Relaxed surfaces of PtSn (P63/mmc)

Miller indices refer to the conventional cell with roughly a = 4.1 Å, c = 5.5 Å. A slab's termination, or an adsorbate's site, needn't be the most stable one. Unless it was free, the lattice is the bulk crystal's, which may come from another functional.

A (10-10) slab (8 Pt and 8 Sn atoms), relaxed in PBEsol:
16
Lattice="4.124 0 0 0 5.4393 0 0 0 27.3754" pbc="T T F"
Sn 0 4.079 7.327
Pt 2.062 0.006 8.431
Pt 2.062 2.713 8.431
Sn 0 1.36 9.505
Sn 2.062 4.079 10.752
Pt 0 0.009 11.901
Pt 0 2.71 11.901
Sn 2.062 1.36 13.103
Sn 0 4.079 14.273
Pt 2.062 2.729 15.475
Pt 2.062 5.43 15.475
Sn 0 1.36 16.624
Sn 2.062 4.079 17.87
Pt 0 2.726 18.944
Pt 0 5.433 18.944
Sn 2.062 1.36 20.048

A (20-23) slab (36 Pt and 36 Sn atoms), relaxed in PBEsol:
72
Lattice="8.248 0 0 2.062 15.269 0 0 0 25.7304" pbc="T T F"
Sn 2.06 8.578 7.646
Sn 6.187 8.573 7.674
Sn 2.064 11.902 7.658
Pt 4.152 10.281 7.943
Pt 8.221 10.285 7.937
Sn 6.185 12.094 7.948
Pt 2.062 14.304 8.552
Pt 2.062 6.162 8.727
Pt 6.193 6.159 8.73
Sn 2.265 0.14 8.85
Sn 5.98 0.139 8.823
Sn 2.021 3.593 8.884
Sn 6.226 3.588 8.876
Pt 4.125 1.908 9.04
Pt 8.245 1.761 9.07
Pt 4.121 12.676 9.569
Pt 8.251 12.676 9.564
Sn 4.125 6.6 10.276
Sn 8.253 6.577 10.281
Pt 2.063 8.371 10.45
Pt 6.19 8.354 10.475
Sn 4.14 10.144 10.58
Sn 8.234 10.143 10.574
Pt 4.13 3.947 10.834
Pt 8.243 3.883 10.838
Sn 6.186 12.805 11.418
Sn 2.064 12.887 11.462
Pt 4.169 14.616 11.531
Pt 8.205 14.623 11.512
Sn 4.137 1.235 11.617
Sn 8.237 1.163 11.607
Pt 2.053 10.295 12.354
Pt 6.193 10.257 12.41
Sn 2.062 4.006 12.598
Sn 6.187 3.983 12.612
Pt 4.124 5.813 12.865
Pt 8.248 5.813 12.865
Sn 2.061 7.643 13.118
Sn 6.186 7.619 13.133
Pt 2.055 1.369 13.32
Pt 6.195 1.331 13.376
Sn 4.111 10.391 14.113
Sn 8.259 10.463 14.123
Pt 2.105 12.271 14.219
Pt 6.141 12.279 14.2
Sn 8.246 14.008 14.269
Sn 4.124 14.09 14.313
Pt 4.118 7.679 14.897
Pt 8.253 7.743 14.892
Sn 4.108 1.482 15.15
Sn 8.262 1.483 15.156
Pt 2.058 3.272 15.255
Pt 6.185 3.254 15.281
Sn 8.243 5.049 15.449
Sn 4.123 5.026 15.454
Pt 2.058 14.219 16.166
Pt 6.189 14.219 16.162
Pt 4.123 9.718 16.69
Pt 8.251 9.864 16.66
Sn 6.227 8.033 16.846
Sn 2.022 8.038 16.854
Sn 2.268 11.487 16.907
Sn 5.983 11.486 16.88
Pt 2.055 5.467 17.001
Pt 6.186 5.464 17.003
Pt 8.248 12.591 17.179
Pt 4.096 1.345 17.788
Pt 8.275 1.341 17.793
Sn 4.125 14.801 17.783
Sn 6.188 3.048 18.084
Sn 2.061 3.052 18.056
Sn 8.246 14.993 18.073

A (10-12) slab (14 Pt and 14 Sn atoms), relaxed in PBEsol:
28
Lattice="4.124 0 0 0 8.9782 0 0 0 27.9836" pbc="T T F"
Sn 2.062 8.764 7.165
Pt 0 1.452 7.562
Pt 2.062 6.014 7.622
Sn 2.062 3.362 7.701
Sn 0 5.973 9.259
Pt 0 3.263 9.621
Pt 2.062 7.779 9.713
Sn 0 0.551 10.054
Sn 2.062 3.16 11.427
Pt 0 4.938 11.797
Pt 2.062 0.446 11.864
Sn 2.062 6.702 12.215
Sn 0 0.334 13.667
Pt 2.062 2.101 13.992
Pt 0 6.591 13.992
Sn 0 3.869 14.316
Sn 2.062 6.479 15.768
Pt 2.062 3.757 16.119
Pt 0 8.244 16.186
Sn 2.062 1.043 16.557
Sn 0 3.652 17.93
Pt 2.062 5.402 18.27
Pt 0 0.94 18.362
Sn 0 7.208 18.725
Sn 2.062 0.841 20.282
Pt 0 2.751 20.422
Pt 2.062 7.167 20.361
Sn 2.062 4.417 20.819

A (20-21) slab (28 Pt and 28 Sn atoms), relaxed in PBEsol:
56
Lattice="8.248 0 0 2.062 11.4498 0 0 0 26.1565" pbc="T T F"
Sn 2.065 4.184 7.469
Sn 6.185 4.174 7.469
Pt 2.059 11.389 7.546
Pt 8.253 2.548 8.08
Pt 4.121 2.516 8.152
Sn 2.151 0.864 8.679
Sn 6.098 0.874 8.68
Pt 4.129 5.145 8.939
Pt 8.244 5.15 8.935
Sn 2.064 9.255 8.932
Sn 6.187 9.292 8.975
Pt 4.11 7.707 9.739
Pt 8.265 7.715 9.745
Sn 2.059 6.079 10.401
Sn 6.192 6.119 10.393
Pt 4.142 10.316 10.512
Pt 8.232 10.323 10.511
Sn 4.126 3.111 10.742
Sn 8.248 3.078 10.69
Pt 2.062 1.44 11.404
Pt 6.188 1.443 11.416
Sn 2.061 11.198 12.053
Sn 6.189 11.224 12.069
Pt 2.052 4.044 12.224
Pt 6.201 4.061 12.205
Sn 4.12 8.304 12.365
Sn 8.25 8.301 12.362
Pt 2.062 6.637 13.073
Pt 6.186 6.639 13.083
Sn 4.128 4.971 13.792
Sn 8.246 4.974 13.794
Pt 6.196 9.231 13.933
Pt 2.047 9.214 13.952
Sn 2.059 2.052 14.087
Sn 6.187 2.077 14.104
Pt 8.246 0.383 14.741
Pt 4.124 0.386 14.753
Sn 4.122 10.165 15.415
Sn 8.248 10.198 15.467
Pt 4.106 2.96 15.645
Pt 8.264 2.953 15.645
Sn 2.056 7.157 15.764
Sn 6.189 7.197 15.756
Pt 4.138 5.568 16.418
Pt 8.231 5.56 16.412
Sn 2.061 3.984 17.181
Sn 6.184 4.02 17.224
Pt 4.119 8.13 17.217
Pt 8.252 8.126 17.222
Sn 4.035 0.962 17.478
Sn 8.336 0.952 17.476
Pt 4.127 10.759 18.004
Pt 8.243 10.728 18.077
Pt 6.189 1.886 18.611
Sn 2.063 9.102 18.687
Sn 6.183 9.091 18.688

A (20-23) slab (18 Pt and 18 Sn atoms), relaxed in PBEsol with the first 12 atoms held:
36
Lattice="4.124 0 0 2.062 15.269 0 0 0 25.2003" pbc="T T F"
Sn 2.062 4.009 10.957
Pt 4.124 5.813 11.063
Sn 2.062 7.617 11.169
Pt 2.062 1.369 11.699
Sn 4.124 10.39 12.229
Pt 2.062 12.194 12.335
Sn 4.124 13.999 12.441
Pt 4.124 7.751 12.971
Sn 4.124 1.503 13.501
Pt 2.062 3.307 13.607
Sn 4.124 5.111 13.713
Pt 2.062 14.132 14.243
Sn 4.121 15.188 7.125
Pt 4.121 1.64 7.342
Sn 2.061 3.441 7.387
Pt 4.125 12.632 8.04
Sn 4.124 6.561 8.385
Sn 4.124 10.054 8.484
Pt 2.062 8.217 8.591
Pt 4.124 3.917 9.074
Sn 2.063 12.879 9.666
Pt 4.124 14.717 9.822
Sn 4.124 1.257 9.931
Pt 2.062 10.256 10.418
Sn 2.061 7.924 14.729
Pt 4.123 9.694 14.848
Sn 2.061 11.531 15.02
Pt 2.062 5.321 15.516
Pt 4.125 0.83 16.12
Sn 2.063 2.598 16.217
Sn 4.125 14.312 16.174
Pt 4.123 11.74 16.659
Pt 2.065 7.476 17.311
Sn 4.125 5.666 17.36
Sn 4.127 9.175 17.55
Pt 4.125 3.123 17.667

A (30-31) slab (18 Pt and 18 Sn atoms), relaxed in PBEsol with the first 15 atoms held:
36
Lattice="4.124 0 0 2.062 16.7041 0 0 0 25.3282" pbc="T T F"
Sn 2.062 2.712 10.629
Pt 2.062 15.177 10.92
Sn 4.124 10.937 11.21
Pt 4.124 1.13 11.501
Sn 2.062 8.026 11.792
Pt 4.124 3.786 12.083
Sn 4.124 16.251 12.373
Pt 4.124 6.443 12.664
Sn 2.062 13.339 12.955
Pt 4.124 9.1 13.246
Sn 2.062 4.86 13.536
Pt 4.124 11.756 13.827
Sn 4.124 1.949 14.118
Pt 4.124 14.413 14.409
Sn 2.062 10.174 14.699
Sn 4.124 3.48 7.267
Pt 4.124 15.909 7.773
Pt 2.062 1.899 8.06
Sn 4.124 8.776 8.446
Pt 2.062 4.567 8.662
Sn 4.124 0.311 8.897
Pt 2.062 7.196 9.243
Sn 4.124 13.954 9.427
Pt 2.062 9.874 9.833
Sn 4.124 5.637 10.048
Pt 2.062 12.512 10.41
Pt 2.062 0.392 14.917
Sn 4.124 7.273 15.29
Pt 2.062 3.029 15.5
Sn 2.062 15.581 15.843
Pt 2.062 5.715 16.085
Sn 4.124 12.618 16.45
Pt 2.062 8.355 16.689
Sn 4.124 4.132 16.894
Pt 2.062 11.099 17.177
Sn 4.124 9.503 18.014

A (21-30) slab (16 Pt and 16 Sn atoms), relaxed in PBEsol:
32
Lattice="5.4393 0 0 0 10.911 0 0 0 24.6292" pbc="T T F"
Sn 4.079 10.014 7.264
Pt 0 7.77 7.778
Pt 2.719 7.77 7.778
Sn 1.36 5.471 8.003
Sn 4.079 3.033 8.499
Pt 0.015 0.722 8.947
Pt 2.704 0.722 8.947
Sn 1.36 9.329 9.438
Sn 4.079 6.995 9.903
Pt 0 4.663 10.266
Pt 2.719 4.663 10.266
Sn 1.36 2.321 10.665
Sn 4.079 -0.001 11.155
Pt 2.727 8.573 11.696
Pt 5.432 8.573 11.696
Sn 1.36 6.213 12.097
Sn 4.079 3.918 12.532
Pt 0.007 1.559 12.933
Pt 2.713 1.559 12.933
Sn 1.36 10.132 13.474
Sn 4.079 7.81 13.964
Pt 0 5.469 14.363
Pt 2.72 5.469 14.363
Sn 1.36 3.136 14.726
Sn 4.079 0.802 15.192
Pt 2.735 9.41 15.682
Pt 5.424 9.41 15.682
Sn 1.36 7.099 16.131
Sn 4.079 4.661 16.626
Pt 0 2.361 16.851
Pt 2.72 2.361 16.851
Sn 1.36 0.117 17.365

A (10-11) slab (20 Pt and 20 Sn atoms), relaxed in PBEsol:
40
Lattice="6.8259 0 0 -2.4916 7.8626 0 0 0 29.2072" pbc="T T F"
Pt 4.096 7.812 7.589
Sn 1.787 7.068 8.331
Sn 3.072 3.139 8.416
Pt 2.065 0.654 8.735
Pt 0.802 4.606 8.777
Sn -1.451 5.932 8.845
Sn -0.246 2.213 8.854
Pt 4.311 1.39 10.121
Pt 3.075 5.281 10.13
Sn 2.001 0.631 11.392
Sn 0.766 4.572 11.439
Pt -0.326 2.062 11.608
Pt -1.575 5.992 11.602
Sn 2.909 7.419 11.832
Sn 4.181 3.486 11.873
Pt 1.847 2.738 13.128
Pt 0.582 6.681 13.134
Sn -0.491 2.011 14.343
Sn -1.741 5.936 14.348
Pt 4.005 3.431 14.621
Pt 2.769 7.368 14.587
Sn 2.93 0.925 14.865
Sn 1.689 4.863 14.859
Pt 0.592 0.198 16.079
Pt -0.634 4.118 16.074
Sn 2.593 7.313 17.334
Sn 3.865 3.379 17.375
Pt 2.766 0.874 17.599
Pt 1.524 4.807 17.605
Sn 0.439 2.306 17.815
Sn -0.818 6.226 17.768
Pt 4.955 1.546 19.086
Pt 3.699 5.518 19.077
Sn 2.686 0.723 20.353
Sn 1.399 4.867 20.362
Pt -0.853 6.193 20.43
Pt 0.375 2.282 20.472
Sn 3.702 7.66 20.791
Sn 4.987 3.73 20.877
Pt 2.678 2.987 21.619

A (20-21) slab (14 Pt and 14 Sn atoms), relaxed in PBEsol with the first 9 atoms held:
28
Lattice="4.124 0 0 2.062 11.4498 0 0 0 26.0151" pbc="T T F"
Pt 2.062 1.47 11.382
Sn 2.062 11.256 12.089
Pt 2.062 4.054 12.23
Sn 4.124 8.301 12.371
Pt 2.062 6.638 13.078
Sn 4.124 4.974 13.785
Pt 2.062 9.222 13.927
Sn 2.062 2.019 14.068
Pt 4.124 0.356 14.775
Sn 2.062 4.229 7.449
Pt 2.062 11.39 7.473
Pt 4.124 2.583 8.058
Sn 2.062 0.91 8.712
Pt 4.124 5.174 8.936
Sn 2.062 9.315 8.976
Pt 4.124 7.738 9.737
Sn 2.062 6.114 10.394
Pt 4.124 10.323 10.567
Sn 4.124 3.125 10.696
Sn 4.124 10.167 15.438
Pt 4.124 2.933 15.65
Sn 2.062 7.182 15.766
Pt 4.124 5.562 16.408
Sn 2.062 3.945 17.156
Pt 4.124 8.134 17.234
Sn 4.124 0.947 17.492
Pt 4.124 10.808 18.011
Sn 2.062 9.145 18.656

A (11-24) slab (18 Pt and 18 Sn atoms), relaxed in PBEsol:
36
Lattice="7.143 0 0 0 9.88 0 0 0 23.3616" pbc="T T F"
Sn 6.016 2.41 7.132
Sn 1.127 7.35 7.132
Pt 7.017 4.853 7.273
Pt 0.126 9.793 7.273
Sn 2.496 0.704 8.191
Sn 4.647 5.644 8.191
Pt 3.686 3.07 8.303
Pt 3.457 8.01 8.303
Sn 1.239 3.903 9.331
Sn 5.904 8.843 9.331
Pt 0.034 1.476 9.439
Pt 7.109 6.416 9.439
Sn 4.797 2.233 10.55
Pt 3.555 4.711 10.545
Sn 2.346 7.173 10.55
Pt 3.588 9.651 10.545
Sn 1.211 0.524 11.681
Pt 0 2.994 11.681
Sn 5.932 5.464 11.681
Pt 0 7.935 11.681
Pt 3.588 1.278 12.817
Sn 2.346 3.756 12.812
Pt 3.555 6.218 12.817
Sn 4.797 8.696 12.812
Pt 7.109 4.513 13.923
Pt 0.034 9.453 13.923
Sn 5.904 2.086 14.03
Sn 1.239 7.026 14.03
Pt 3.457 2.919 15.058
Pt 3.686 7.859 15.058
Sn 2.496 0.345 15.17
Sn 4.647 5.285 15.17
Pt 0.126 1.136 16.088
Pt 7.017 6.076 16.088
Sn 1.127 3.579 16.23
Sn 6.016 8.519 16.23

A (30-32) slab (20 Pt and 20 Sn atoms), relaxed in PBEsol:
40
Lattice="4.124 0 0 0 17.8127 0 0 0 25.1858" pbc="T T F"
Sn 0 2.676 7.353
Pt 2.062 0.953 7.855
Pt 0 9.85 8.008
Sn 2.062 14.085 8.197
Sn 0 17.154 8.228
Pt 0 12.424 8.786
Pt 2.062 3.51 8.887
Sn 0 7.623 9.277
Sn 2.062 10.699 9.34
Pt 0 14.974 9.773
Pt 2.062 5.99 9.939
Sn 0 4.312 10.43
Sn 2.062 1.296 10.483
Pt 2.062 8.488 10.989
Pt 0 17.407 11.026
Sn 0 12.781 11.448
Sn 2.062 15.664 11.439
Pt 2.062 11.034 12.028
Pt 0 2.118 12.061
Sn 2.062 6.316 12.625
Sn 0 9.319 12.561
Pt 2.062 13.517 13.125
Pt 0 4.601 13.158
Sn 2.062 2.853 13.738
Sn 0 17.783 13.747
Pt 0 7.147 14.197
Pt 2.062 16.04 14.16
Sn 0 14.338 14.703
Sn 2.062 11.322 14.756
Pt 0 9.644 15.246
Pt 2.062 0.661 15.413
Sn 0 4.936 15.846
Sn 2.062 8.012 15.909
Pt 0 12.124 16.299
Pt 2.062 3.211 16.4
Sn 0 1.55 16.988
Sn 2.062 16.294 16.958
Pt 2.062 5.785 17.178
Pt 0 14.682 17.331
Sn 2.062 12.958 17.833
